Relaxed surfaces of NpPd2Si2 (I4/mmm)

Miller indices refer to the conventional cell with roughly a = 4.1 Å, c = 10.1 Å. A slab's termination, or an adsorbate's site, needn't be the most stable one. Unless it was free, the lattice is the bulk crystal's, which may come from another functional.

A (101) slab (2 Np, 4 Pd and 4 Si atoms, net moment 0.4 μB), relaxed in RPBE with the first 5 atoms held:
10
Lattice="4.1235 0 0 -2.0617 5.554 0 0 0 22.0398" pbc="T T F"
Np 2.062 5.413 6.598
Si 2.062 1.809 7.497
Pd 0 3.097 7.482
Si 0 5.24 8.764
Pd 2.062 3.94 9.288
Np 0 1.582 10.237
Pd 0 4.668 11.195
Si 2.062 3.428 11.727
Si 2.062 1.228 12.602
Pd 0 0.061 12.899

A (101) slab with H added as an adsorbate (1 H, 4 Np, 8 Pd and 8 Si atoms, net moment 0.5 μB), relaxed in RPBE with the first 10 atoms held:
21
Lattice="2.0617 5.554 0 -8.2469 0 0 0 0 22.0398" pbc="T T F"
Pd -4.123 0.068 6.618
Pd 0 0.068 6.618
Si -6.185 1.243 6.911
Si -2.062 1.243 6.911
Si -6.185 3.435 7.812
Si -2.062 3.435 7.812
Pd -4.123 4.697 8.325
Pd 0 4.697 8.325
Np -4.123 1.541 9.288
Np 0 1.541 9.288
Pd -6.172 3.932 10.244
Pd -2.071 3.917 10.256
Si 0 5.219 10.73
Si -4.119 5.216 10.818
Si -2.083 1.827 11.844
Pd 0.033 2.994 11.974
Si -6.159 1.729 12.113
Pd -4.149 3.059 12.054
Np -1.869 5.387 13.022
Np 1.864 5.395 13.026
H -0.004 5.221 14.281

A (101) slab with CO added as an adsorbate (1 C, 4 Np, 1 O, 8 Pd and 8 Si atoms), relaxed in RPBE with the first 10 atoms held:
22
Lattice="2.0617 5.554 0 -8.2469 0 0 0 0 22.0398" pbc="T T F"
Pd -4.123 0.068 6.618
Pd 0 0.068 6.618
Si -6.185 1.243 6.911
Si -2.062 1.243 6.911
Si -6.185 3.435 7.812
Si -2.062 3.435 7.812
Pd -4.123 4.697 8.325
Pd 0 4.697 8.325
Np -4.123 1.541 9.288
Np 0 1.541 9.288
Pd -6.182 3.915 10.239
Pd -2.07 3.899 10.244
Si -0.009 5.227 10.734
Si -4.122 5.245 10.775
Si -6.189 1.834 11.945
Si -2.071 1.82 11.86
Pd -4.127 3.105 12.042
Pd -0.008 3.086 12.052
Np 1.98 5.44 12.977
Np -1.999 5.475 12.984
C 0.118 4.948 14.225
O -0.874 4.838 14.981
